Relaxed crystal structures

SbTe (Fm-3m), relaxed in r2SCAN:
{"group": "Fm-3m", "cell": {"a": 6.3}, "sites": [["Sb", "4a", 0, 0, 0], ["Te", "4b", 0.5, 0.5, 0.5]]}

AsTe (R-3m), relaxed in r2SCAN+rVV10:
{"group": "R-3m", "cell": {"a": 4.082, "c": 21.017}, "sites": [["As", "6c", 0, 0, 0.1333], ["Te", "6c", 0, 0, 0.3832]]}

CuTe (P63/mmc), relaxed in r2SCAN:
{"group": "P6_3/mmc", "cell": {"a": 4.204, "c": 5.359}, "sites": [["Cu", "2a", 0, 0, 0], ["Te", "2c", "1/3", "2/3", 0.25]]}
